Tetragonal RuIrNi4Al2C from first principles

RuIrNi4Al2C was modelled from Ir2Ni4In2C (P4/mmm; itself a constructed crystal) by replacing In by Al, then making a 2 + 2 superlattice of Ir and Ru (001) planes (on the ordered crystal's own axes).

The geometry is from r2SCAN (VASP, 520 eV cutoff) under symmetry constraints.

Computing times, on virtual CPUs of a shared Intel Xeon server
Method | k-points | One run
r2SCAN (VASP) | 8×8×2 | 3.1 min on 12 CPUs
One run is the wall time to compute the 18-atom cell from scratch, at fixed geometry with those k-points, plus any analysis of its bands, orbitals and charges, which differs between methods.

The properties listed below are for a state with no moment on Ni. The formation energy's elemental references include diamond-cubic C. Optical values are for the mean permittivity over polarisations, from direct transitions, broadened by 0.1 eV or more, and lack excitons, local fields and phonons. They have a k-mesh of their own (14×14×4), which can leave them a few per cent off. Free electrons have Gaussian fillings of 0.2 eV here, and an assumed damping of 0.1 eV. In tests on known metals, the reflectance of orange or red light was typically 5 points off, but up to 30 in coloured ones such as copper and gold. In tests on known crystals, the index and extinction at 193 nm were typically 0.1 off, and at times 0.6. The density of states is a broadened average over interpolated bands, and can be 20% or more from the value at the Fermi level itself.

data_RuIrNi4Al2C
_symmetry_space_group_name_H-M 'P4/mmm'
_symmetry_Int_Tables_number 123
_cell_length_a 3.733
_cell_length_b 3.733
_cell_length_c 15.027
_cell_angle_alpha 90
_cell_angle_beta 90
_cell_angle_gamma 90
loop_
_atom_site_label
_atom_site_fract_x
_atom_site_fract_y
_atom_site_fract_z
C1 0 0 0.2468
Ni1 0 0.5 0
Ni2 0 0.5 0.5
Ni3 0 0.5 0.2508
Al1 0.5 0.5 0.114
Al2 0.5 0.5 0.3858
Ru1 0 0 0.1199
Ir1 0 0 0.3796

Property | r2SCAN
Formation energy (eV/atom) | −0.338
Volume per atom (Å³) | 11.63
Reflectance at 589 nm (%) | 58.3
Refractive index at 589 nm | 2.61
Extinction coefficient at 193 nm | 1.78
Density of states within 0.4 eV of E_F (states/eV per atom) | 0.61

It has no band gap in r2SCAN, and the states at the Fermi level are mainly Ni d and Ru d.